Relaxed structures from a DFT study of Cl at the Σ3 (112)[1-10] symmetric tilt grain boundary in fcc Cu

They can include metastable forms and reference structures, such as a clean host or a free molecule. Learned potentials proposed many of the starting structures, and made any amorphous part.

A periodic cell (ClCu231), relaxed in r2SCAN with the first 20 atoms held:
232
Lattice="5.0567 6.1932 0 -5.0567 6.1932 0 0 0 42.5377" pbc="T T T"
Cu 0 0.061 0.922
Cu -1.264 4.151 0.874
Cu 1.264 4.15 0.874
Cu -2.528 6.254 0.922
Cu 0 6.254 0.922
Cu 2.528 6.254 0.922
Cu -1.264 10.344 0.874
Cu 1.264 10.344 0.874
Cu -2.529 3.63 40.982
Cu 0 3.63 40.982
Cu 2.529 3.63 40.982
Cu 0 9.823 40.982
Cu -3.793 5.758 41.424
Cu -1.264 5.758 41.424
Cu 1.264 5.758 41.424
Cu 3.793 5.758 41.424
Cu -1.264 1.926 42.401
Cu 1.264 1.926 42.401
Cu -1.264 8.119 42.401
Cu 1.264 8.119 42.401
Cu 0.001 2.325 2.018
Cu -2.527 8.519 2.017
Cu 0.001 8.518 2.018
Cu 2.53 8.519 2.018
Cu -3.791 6.574 2.948
Cu -1.263 6.574 2.949
Cu 1.265 6.573 2.949
Cu 3.794 6.574 2.948
Cu -2.526 4.489 3.227
Cu 0.003 4.489 3.228
Cu 2.531 4.489 3.226
Cu 0.003 10.682 3.226
Cu -1.262 2.524 4.195
Cu 1.267 2.524 4.195
Cu -1.262 8.717 4.195
Cu 1.266 8.717 4.195
Cu 0.001 0.472 5.014
Cu -2.527 6.664 5.014
Cu 0.001 6.663 5.014
Cu 2.529 6.664 5.014
Cu -1.264 4.6 5.537
Cu 1.265 4.6 5.537
Cu -1.264 10.793 5.535
Cu 1.264 10.793 5.537
Cu 0 2.563 6.373
Cu -2.529 8.756 6.374
Cu 0 8.756 6.374
Cu 2.528 8.756 6.373
Cu -3.794 6.683 7.133
Cu -1.265 6.683 7.133
Cu 1.263 6.682 7.133
Cu 3.791 6.683 7.132
Cu -2.531 4.622 7.775
Cu -0.003 4.622 7.775
Cu 2.526 4.621 7.774
Cu -0.003 10.815 7.774
Cu -1.267 2.566 8.55
Cu 1.261 2.566 8.551
Cu -1.267 8.759 8.552
Cu 1.262 8.758 8.551
Cu -0.004 0.496 9.287
Cu -2.532 6.69 9.287
Cu -0.005 6.689 9.287
Cu 2.525 6.689 9.287
Cu -1.27 4.628 9.98
Cu 1.26 4.628 9.978
Cu -1.269 10.821 9.98
Cu 1.258 10.821 9.978
Cu -0.006 2.567 10.729
Cu -2.534 8.761 10.73
Cu -0.005 8.76 10.73
Cu 2.524 8.759 10.729
Cu -3.798 6.694 11.456
Cu -1.27 6.695 11.459
Cu 1.258 6.694 11.456
Cu 3.787 6.693 11.458
Cu -2.538 4.63 12.167
Cu -0.005 4.63 12.167
Cu 2.522 4.631 12.171
Cu -0.008 10.825 12.171
Cu -1.272 2.567 12.912
Cu 1.255 2.568 12.909
Cu -1.272 8.763 12.91
Cu 1.258 8.761 12.909
Cu -0.009 0.504 13.633
Cu -2.539 6.696 13.631
Cu -0.006 6.697 13.631
Cu 2.52 6.697 13.633
Cu -1.274 4.632 14.342
Cu 1.256 4.632 14.354
Cu 3.784 4.635 14.361
Cu 1.254 10.826 14.355
Cu -0.011 2.571 15.099
Cu -2.54 8.762 15.09
Cu -0.007 8.762 15.091
Cu 2.521 8.764 15.1
Cu -3.807 6.7 15.81
Cu -1.275 6.701 15.799
Cu 1.257 6.699 15.811
Cu 3.783 6.701 15.814
Cu -2.531 4.638 16.526
Cu -0.019 4.638 16.525
Cu 2.51 4.634 16.54
Cu -0.003 10.826 16.541
Cu -1.276 2.565 17.298
Cu 1.241 2.569 17.275
Cu -1.276 8.766 17.266
Cu 1.264 8.762 17.276
Cu -0.011 0.508 17.998
Cu -2.535 6.684 17.977
Cu -0.019 6.685 17.978
Cu 2.514 6.701 17.999
Cu -1.277 4.607 18.721
Cu 1.238 4.626 18.715
Cu 3.78 4.664 18.687
Cu 1.265 10.819 18.717
Cu -2.594 8.709 19.409
Cu 0.038 8.709 19.409
Cu -0.011 2.576 19.53
Cu 2.512 8.768 19.529
Cu -1.278 6.641 20.129
Cu -3.815 6.667 20.145
Cu 1.258 6.668 20.145
Cu 3.779 6.761 20.147
Cu -1.279 4.034 21.131
Cu 1.177 4.038 21.136
Cl -1.282 9.835 21.063
Cu 1.321 10.229 21.136
Cu -2.548 5.953 22.075
Cu -0.011 5.954 22.075
Cu 2.51 5.962 22.087
Cu -0.013 12.155 22.086
Cu -1.281 1.857 22.408
Cu 1.23 1.848 22.459
Cu 1.265 8.04 22.463
Cu -1.281 7.958 22.644
Cu -2.535 3.831 23.354
Cu -0.026 3.832 23.353
Cu 2.468 3.841 23.428
Cu 0.028 10.035 23.428
Cu -3.808 5.901 24.171
Cu -1.28 5.898 24.178
Cu 1.248 5.9 24.171
Cu 3.777 5.902 24.168
Cu -0.025 1.775 24.746
Cu 2.523 7.967 24.746
Cu -2.564 7.961 24.785
Cu 0.006 7.961 24.785
Cu -1.278 3.817 25.55
Cu 1.232 3.815 25.576
Cu -1.279 10.003 25.561
Cu 1.268 10.008 25.576
Cu -2.542 5.879 26.311
Cu -0.013 5.879 26.312
Cu 2.515 5.882 26.306
Cu -0.014 12.075 26.307
Cu -1.276 1.745 26.97
Cu 1.246 1.741 26.982
Cu -1.276 7.935 26.984
Cu 1.257 7.934 26.982
Cu -2.536 3.794 27.742
Cu -0.016 3.794 27.742
Cu 2.515 3.794 27.736
Cu -0.011 9.988 27.736
Cu -3.803 5.855 28.473
Cu -1.275 5.855 28.474
Cu 1.252 5.854 28.473
Cu 3.781 5.856 28.465
Cu -0.012 1.719 29.173
Cu -2.54 7.913 29.174
Cu -0.008 7.913 29.174
Cu 2.52 7.912 29.174
Cu -1.274 3.775 29.921
Cu 1.254 3.774 29.916
Cu -1.274 9.969 29.914
Cu 1.255 9.968 29.917
Cu -2.537 5.834 30.646
Cu -0.009 5.833 30.646
Cu 2.521 5.833 30.641
Cu -0.01 12.026 30.641
Cu -1.272 1.698 31.359
Cu 1.256 1.697 31.357
Cu -1.272 7.891 31.355
Cu 1.257 7.89 31.357
Cu -2.536 3.754 32.097
Cu -0.007 3.754 32.097
Cu 2.521 3.754 32.095
Cu -0.008 9.947 32.095
Cu -3.8 5.81 32.818
Cu -1.271 5.81 32.822
Cu 1.259 5.81 32.818
Cu 3.786 5.81 32.818
Cu -0.006 1.676 33.534
Cu -2.533 7.869 33.533
Cu -0.006 7.87 33.532
Cu 2.522 7.87 33.534
Cu -1.269 3.732 34.282
Cu 1.26 3.732 34.281
Cu -1.269 9.925 34.281
Cu 1.259 9.926 34.282
Cu -2.534 5.789 34.993
Cu -0.003 5.789 34.993
Cu 2.525 5.789 34.993
Cu -0.005 11.982 34.994
Cu -1.268 1.656 35.706
Cu 1.261 1.656 35.705
Cu -1.267 7.849 35.705
Cu 1.26 7.85 35.706
Cu -2.532 3.711 36.478
Cu -0.003 3.711 36.477
Cu 2.526 3.712 36.478
Cu -0.003 9.905 36.478
Cu -3.795 5.764 37.162
Cu -1.266 5.764 37.16
Cu 1.262 5.764 37.162
Cu 3.79 5.764 37.162
Cu -0.001 1.636 37.868
Cu -2.529 7.829 37.868
Cu -0.001 7.83 37.869
Cu 2.527 7.829 37.868
Cu -1.265 3.687 38.695
Cu 1.263 3.687 38.695
Cu -1.265 9.88 38.695
Cu 1.264 9.881 38.695
Cu -2.528 5.736 39.313
Cu 0 5.736 39.313
Cu 2.528 5.735 39.313
Cu 0 11.929 39.313
Cu -1.263 1.613 40.019
Cu 1.265 1.613 40.019
Cu -1.263 7.806 40.019
Cu 1.265 7.807 40.019

A periodic cell (ClCu231), relaxed in r2SCAN with the first 20 atoms held:
232
Lattice="5.0567 6.1932 0 -5.0567 6.1932 0 0 0 42.5377" pbc="T T T"
Cu 0 0.061 0.922
Cu -1.264 4.151 0.874
Cu 1.264 4.15 0.874
Cu -2.528 6.254 0.922
Cu 0 6.254 0.922
Cu 2.528 6.254 0.922
Cu -1.264 10.344 0.874
Cu 1.264 10.344 0.874
Cu -2.529 3.63 40.982
Cu 0 3.63 40.982
Cu 2.529 3.63 40.982
Cu 0 9.823 40.982
Cu -3.793 5.758 41.424
Cu -1.264 5.758 41.424
Cu 1.264 5.758 41.424
Cu 3.793 5.758 41.424
Cu -1.264 1.926 42.401
Cu 1.264 1.926 42.401
Cu -1.264 8.119 42.401
Cu 1.264 8.119 42.401
Cu 0.001 2.324 2.02
Cu -2.527 8.518 2.019
Cu 0.002 8.518 2.019
Cu 2.53 8.518 2.019
Cu -3.791 6.571 2.949
Cu -1.263 6.571 2.95
Cu 1.265 6.57 2.95
Cu 3.794 6.57 2.949
Cu -2.525 4.485 3.233
Cu 0.003 4.485 3.234
Cu 2.531 4.485 3.233
Cu 0.003 10.679 3.233
Cu -1.262 2.517 4.199
Cu 1.267 2.517 4.199
Cu -1.262 8.711 4.199
Cu 1.266 8.711 4.199
Cu 0.001 0.462 5.017
Cu -2.527 6.656 5.018
Cu 0.002 6.656 5.018
Cu 2.53 6.655 5.017
Cu -1.263 4.591 5.544
Cu 1.265 4.591 5.544
Cu -1.264 10.784 5.544
Cu 1.265 10.784 5.544
Cu 0.001 2.553 6.38
Cu -2.527 8.746 6.38
Cu 0 8.746 6.38
Cu 2.529 8.746 6.38
Cu -3.794 6.672 7.139
Cu -1.265 6.672 7.139
Cu 1.264 6.672 7.139
Cu 3.792 6.672 7.139
Cu -2.531 4.61 7.782
Cu -0.002 4.61 7.782
Cu 2.526 4.61 7.782
Cu -0.003 10.803 7.782
Cu -1.266 2.554 8.559
Cu 1.262 2.554 8.559
Cu -1.266 8.747 8.561
Cu 1.261 8.746 8.559
Cu -0.004 0.484 9.296
Cu -2.532 6.677 9.296
Cu -0.003 6.677 9.296
Cu 2.525 6.677 9.297
Cu -1.269 4.615 9.987
Cu 1.259 4.614 9.987
Cu -1.269 10.808 9.988
Cu 1.259 10.808 9.987
Cu -0.004 2.553 10.74
Cu -2.534 8.747 10.742
Cu -0.004 8.747 10.742
Cu 2.523 8.746 10.74
Cu -3.798 6.68 11.469
Cu -1.27 6.681 11.468
Cu 1.259 6.68 11.468
Cu 3.787 6.68 11.471
Cu -2.535 4.615 12.175
Cu -0.007 4.616 12.175
Cu 2.521 4.616 12.177
Cu -0.006 10.809 12.177
Cu -1.271 2.552 12.923
Cu 1.256 2.552 12.928
Cu -1.271 8.746 12.928
Cu 1.259 8.745 12.928
Cu -0.007 0.488 13.648
Cu -2.537 6.681 13.644
Cu -0.008 6.681 13.644
Cu 2.52 6.681 13.648
Cu -1.273 4.614 14.357
Cu 1.253 4.615 14.358
Cu -1.273 10.81 14.359
Cu 1.258 10.808 14.358
Cu -0.015 2.552 15.122
Cu -2.54 8.744 15.119
Cu -0.006 8.744 15.119
Cu 2.525 8.745 15.123
Cu -3.802 6.683 15.821
Cu -1.274 6.679 15.818
Cu 1.254 6.683 15.821
Cu 3.783 6.686 15.825
Cu -2.536 4.614 16.537
Cu -0.014 4.614 16.537
Cu 2.514 4.617 16.53
Cu -0.006 10.81 16.53
Cu 1.236 2.553 17.315
Cu -1.275 8.737 17.309
Cu 1.27 8.746 17.316
Cu -1.275 2.545 17.354
Cu -0.011 0.497 17.993
Cu -2.547 6.683 17.983
Cu -0.005 6.683 17.983
Cu 2.516 6.69 17.993
Cu -1.277 4.575 18.708
Cu 1.247 4.606 18.707
Cu -1.276 10.806 18.674
Cu 1.257 10.799 18.707
Cu -2.564 8.771 19.504
Cu 0.01 8.771 19.505
Cu -0.015 2.548 19.658
Cu 2.518 8.741 19.658
Cu -3.802 6.647 20.128
Cu -1.277 6.591 20.07
Cu 1.248 6.646 20.128
Cu 3.78 6.628 20.124
Cu -1.277 10.435 21.036
Cu -1.277 4.197 21.11
Cu 1.237 4.19 21.098
Cu 1.267 10.383 21.098
Cu -2.547 6.05 22.128
Cu -0.007 6.049 22.127
Cu 2.515 6.052 22.128
Cu -0.013 12.245 22.128
Cu -1.278 1.986 22.245
Cl -1.276 8.308 22.18
Cu 1.159 1.982 22.262
Cu 1.344 8.175 22.261
Cu -2.531 3.898 23.324
Cu -0.026 3.899 23.324
Cu 2.467 3.91 23.375
Cu 0.032 10.102 23.375
Cu -3.796 5.926 24.196
Cu -1.278 5.87 24.239
Cu 1.239 5.927 24.196
Cu 3.779 5.903 24.195
Cu -0.016 1.796 24.635
Cu 2.516 7.989 24.637
Cu -2.564 7.965 24.793
Cu 0.007 7.965 24.796
Cu -1.278 3.785 25.545
Cu 1.241 3.809 25.541
Cu -1.278 10.002 25.548
Cu 1.259 10.002 25.542
Cu -2.545 5.873 26.326
Cu -0.01 5.872 26.326
Cu 2.515 5.88 26.306
Cu -0.013 12.073 26.306
Cu -1.276 1.734 26.924
Cu 1.233 1.743 26.964
Cu -1.276 7.937 26.97
Cu 1.272 7.936 26.965
Cu -2.536 3.789 27.725
Cu -0.015 3.789 27.725
Cu 2.513 3.795 27.728
Cu -0.008 9.989 27.728
Cu -3.804 5.853 28.468
Cu -1.275 5.854 28.473
Cu 1.254 5.852 28.468
Cu 3.781 5.851 28.46
Cu -0.016 1.717 29.154
Cu -2.542 7.912 29.156
Cu -0.006 7.912 29.157
Cu 2.525 7.911 29.155
Cu -1.274 3.773 29.908
Cu 1.252 3.772 29.909
Cu -1.274 9.964 29.906
Cu 1.257 9.966 29.909
Cu -2.538 5.832 30.64
Cu -0.008 5.832 30.639
Cu 2.52 5.831 30.634
Cu -0.01 12.025 30.634
Cu -1.272 1.697 31.349
Cu 1.254 1.696 31.344
Cu -1.272 7.888 31.344
Cu 1.258 7.889 31.344
Cu -2.535 3.753 32.091
Cu -0.008 3.753 32.091
Cu 2.521 3.752 32.087
Cu -0.007 9.945 32.087
Cu -3.8 5.809 32.812
Cu -1.271 5.81 32.814
Cu 1.259 5.809 32.812
Cu 3.786 5.81 32.81
Cu -0.005 1.676 33.526
Cu -2.534 7.869 33.524
Cu -0.005 7.87 33.524
Cu 2.522 7.869 33.526
Cu -1.269 3.732 34.278
Cu 1.259 3.732 34.275
Cu -1.269 9.926 34.274
Cu 1.259 9.925 34.275
Cu -2.533 5.788 34.988
Cu -0.004 5.789 34.988
Cu 2.525 5.789 34.988
Cu -0.005 11.982 34.988
Cu -1.267 1.656 35.7
Cu 1.262 1.656 35.7
Cu 1.26 7.85 35.7
Cu -1.268 7.85 35.699
Cu -2.532 3.711 36.474
Cu -0.002 3.711 36.474
Cu 2.525 3.711 36.473
Cu -0.003 9.905 36.473
Cu -3.795 5.764 37.158
Cu -1.266 5.764 37.157
Cu 1.262 5.764 37.158
Cu 3.79 5.764 37.158
Cu -0.001 1.636 37.864
Cu -2.529 7.83 37.865
Cu -0.001 7.83 37.865
Cu 2.527 7.829 37.865
Cu -1.265 3.688 38.692
Cu 1.264 3.688 38.692
Cu -1.265 9.881 38.692
Cu 1.264 9.881 38.692
Cu -2.528 5.736 39.311
Cu 0 5.736 39.312
Cu 2.528 5.736 39.312
Cu 0 11.929 39.312
Cu -1.263 1.614 40.017
Cu 1.265 1.614 40.017
Cu -1.263 7.807 40.018
Cu 1.266 7.807 40.017

A periodic cell (ClCu231), relaxed in r2SCAN with the first 20 atoms held:
232
Lattice="5.0567 6.1932 0 -5.0567 6.1932 0 0 0 42.5377" pbc="T T T"
Cu 0 0.061 0.922
Cu -1.264 4.151 0.874
Cu 1.264 4.15 0.874
Cu -2.528 6.254 0.922
Cu 0 6.254 0.922
Cu 2.528 6.254 0.922
Cu -1.264 10.344 0.874
Cu 1.264 10.344 0.874
Cu -2.529 3.63 40.982
Cu 0 3.63 40.982
Cu 2.529 3.63 40.982
Cu 0 9.823 40.982
Cu -3.793 5.758 41.424
Cu -1.264 5.758 41.424
Cu 1.264 5.758 41.424
Cu 3.793 5.758 41.424
Cu -1.264 1.926 42.401
Cu 1.264 1.926 42.401
Cu -1.264 8.119 42.401
Cu 1.264 8.119 42.401
Cu 0.001 2.337 2.014
Cu -2.527 8.53 2.013
Cu 0.001 8.531 2.013
Cu 2.53 8.531 2.013
Cu -3.791 6.609 2.956
Cu -1.263 6.609 2.957
Cu 1.265 6.609 2.957
Cu 3.794 6.609 2.956
Cu -2.526 4.527 3.193
Cu 0.002 4.527 3.193
Cu 2.531 4.527 3.192
Cu 0.002 10.72 3.193
Cu -1.262 2.591 4.185
Cu 1.267 2.591 4.183
Cu -1.262 8.784 4.183
Cu 1.266 8.784 4.183
Cu 0.001 0.566 5.017
Cu -2.527 6.76 5.017
Cu 0.001 6.759 5.017
Cu 2.529 6.759 5.017
Cu -3.792 4.696 5.502
Cu -1.264 4.696 5.503
Cu 1.264 4.696 5.502
Cu 3.793 4.696 5.502
Cu 0.001 2.678 6.359
Cu -2.528 8.871 6.359
Cu 0 8.871 6.359
Cu 2.527 8.871 6.359
Cu -3.793 6.808 7.125
Cu -1.265 6.809 7.126
Cu 1.262 6.808 7.125
Cu 3.791 6.809 7.125
Cu -2.531 4.753 7.75
Cu 2.525 4.753 7.748
Cu -0.003 10.946 7.748
Cu -0.003 4.753 7.75
Cu -1.267 2.71 8.531
Cu 1.262 2.709 8.534
Cu -1.267 8.903 8.534
Cu 1.26 8.902 8.534
Cu -0.004 0.647 9.271
Cu -2.533 6.84 9.273
Cu -0.004 6.84 9.274
Cu 2.524 6.84 9.271
Cu -3.799 4.786 9.96
Cu -1.27 4.786 9.962
Cu 1.26 4.785 9.961
Cu 3.787 4.787 9.959
Cu -0.006 2.735 10.703
Cu -2.533 8.928 10.709
Cu -0.007 8.928 10.708
Cu 2.523 8.928 10.702
Cu -3.8 6.867 11.437
Cu -1.271 6.867 11.439
Cu 1.258 6.867 11.437
Cu 3.785 6.867 11.432
Cu -2.538 4.814 12.159
Cu -0.006 4.814 12.159
Cu 2.522 4.813 12.159
Cu -0.01 11.007 12.159
Cu -1.273 2.759 12.872
Cu 1.254 2.759 12.873
Cu -1.273 8.954 12.881
Cu 1.257 8.952 12.873
Cu -0.014 0.698 13.606
Cu -2.539 6.891 13.611
Cu -0.008 6.892 13.611
Cu 2.523 6.892 13.606
Cu -3.808 4.84 14.357
Cu -1.274 4.84 14.355
Cu 1.26 4.84 14.358
Cu 3.783 4.845 14.37
Cu -0.012 2.788 15.034
Cu -2.54 8.982 15.039
Cu -0.011 8.982 15.038
Cu 2.517 8.981 15.034
Cu -3.822 6.918 15.77
Cu -1.276 6.912 15.786
Cu 1.27 6.917 15.771
Cu 3.781 6.92 15.796
Cu -2.562 4.871 16.556
Cu 0.008 4.872 16.557
Cu 2.524 4.878 16.596
Cu -0.022 11.072 16.595
Cu -1.278 2.81 17.168
Cu 1.251 2.812 17.175
Cu -1.278 9.006 17.177
Cu 1.25 9.006 17.175
Cu -2.586 6.946 17.917
Cu 0.03 6.947 17.919
Cu -0.023 0.745 17.992
Cu 2.524 6.938 17.992
Cu -1.279 4.871 18.7
Cu -3.824 4.954 18.882
Cu 1.267 4.954 18.879
Cu 3.778 4.964 18.931
Cu -0.009 2.868 19.272
Cu -2.544 9.07 19.261
Cu -0.011 9.07 19.262
Cu 2.51 9.061 19.272
Cu -3.878 7.146 20.209
Cu 1.324 7.145 20.21
Cu 3.78 7.142 20.213
Cl -1.281 6.758 20.275
Cu -1.278 3.574 21.214
Cu 1.259 3.602 21.198
Cu 1.242 9.795 21.198
Cu -1.278 9.888 21.197
Cu 2.512 5.699 21.826
Cu -0.011 11.893 21.825
Cu -2.593 5.642 21.939
Cu 0.037 5.643 21.938
Cu 1.237 1.562 22.627
Cu 3.778 7.736 22.623
Cu 1.263 7.754 22.627
Cu -1.278 7.793 22.658
Cu 2.513 3.637 23.348
Cu -0.012 9.83 23.349
Cu -2.536 3.62 23.368
Cu -0.019 3.621 23.367
Cu -3.816 5.7 24.073
Cu -1.277 5.704 24.082
Cu 1.262 5.7 24.073
Cu 3.78 5.696 24.052
Cu -0.02 1.577 24.819
Cu -2.548 7.767 24.804
Cu -0.004 7.767 24.805
Cu 2.525 7.77 24.819
Cu -1.276 3.643 25.548
Cu 1.256 3.642 25.537
Cu -1.276 9.837 25.535
Cu 1.249 9.835 25.537
Cu -0.012 11.9 26.25
Cu -2.541 5.705 26.258
Cu -0.008 5.705 26.259
Cu 2.519 5.707 26.25
Cu -1.274 1.577 27.001
Cu 1.255 1.577 26.989
Cu -1.274 7.774 26.984
Cu 1.253 7.771 26.99
Cu -2.54 3.644 27.718
Cu -0.007 3.644 27.718
Cu 2.519 3.645 27.718
Cu -0.01 9.838 27.717
Cu -3.803 5.709 28.442
Cu -1.273 5.712 28.441
Cu 1.256 5.71 28.442
Cu 3.783 5.708 28.438
Cu -0.006 1.581 29.173
Cu -2.536 7.776 29.17
Cu -0.009 7.776 29.17
Cu 2.518 7.775 29.173
Cu -1.272 3.649 29.896
Cu 1.256 3.647 29.9
Cu -1.272 9.84 29.898
Cu 1.257 9.841 29.9
Cu -2.536 5.713 30.623
Cu -0.007 5.713 30.624
Cu 2.523 5.712 30.624
Cu -0.008 11.906 30.624
Cu -1.271 1.585 31.348
Cu -1.271 7.778 31.349
Cu 1.259 1.585 31.351
Cu 1.256 7.778 31.351
Cu 2.522 3.65 32.082
Cu -2.534 3.651 32.082
Cu -0.007 3.651 32.083
Cu -0.006 9.844 32.082
Cu -3.798 5.714 32.806
Cu -1.27 5.714 32.806
Cu 1.259 5.714 32.806
Cu 3.787 5.714 32.808
Cu -0.005 1.588 33.526
Cu -2.533 7.781 33.527
Cu -0.005 7.781 33.527
Cu 2.524 7.782 33.526
Cu -1.268 3.654 34.272
Cu 1.26 3.654 34.27
Cu -1.268 9.847 34.271
Cu 1.26 9.847 34.27
Cu -2.532 5.717 34.985
Cu -0.003 5.717 34.984
Cu 2.525 5.718 34.986
Cu -0.003 11.911 34.986
Cu -1.267 1.593 35.7
Cu 1.261 1.592 35.699
Cu -1.267 7.786 35.701
Cu 1.261 7.786 35.699
Cu -2.531 3.657 36.469
Cu -0.002 3.657 36.47
Cu 2.526 3.658 36.469
Cu -0.002 9.85 36.469
Cu -3.794 5.716 37.157
Cu -1.266 5.717 37.157
Cu 1.262 5.717 37.158
Cu 3.791 5.717 37.158
Cu -0.001 1.597 37.866
Cu -2.53 7.79 37.866
Cu 0 7.79 37.866
Cu 2.528 7.79 37.866
Cu -1.265 3.659 38.688
Cu 1.264 3.66 38.689
Cu -1.264 9.853 38.688
Cu 1.264 9.853 38.689
Cu -2.528 5.712 39.313
Cu 0 5.712 39.313
Cu 2.528 5.712 39.313
Cu 0 11.906 39.313
Cu -1.263 1.601 40.019
Cu 1.265 1.602 40.019
Cu -1.263 7.794 40.019
Cu 1.266 7.794 40.019
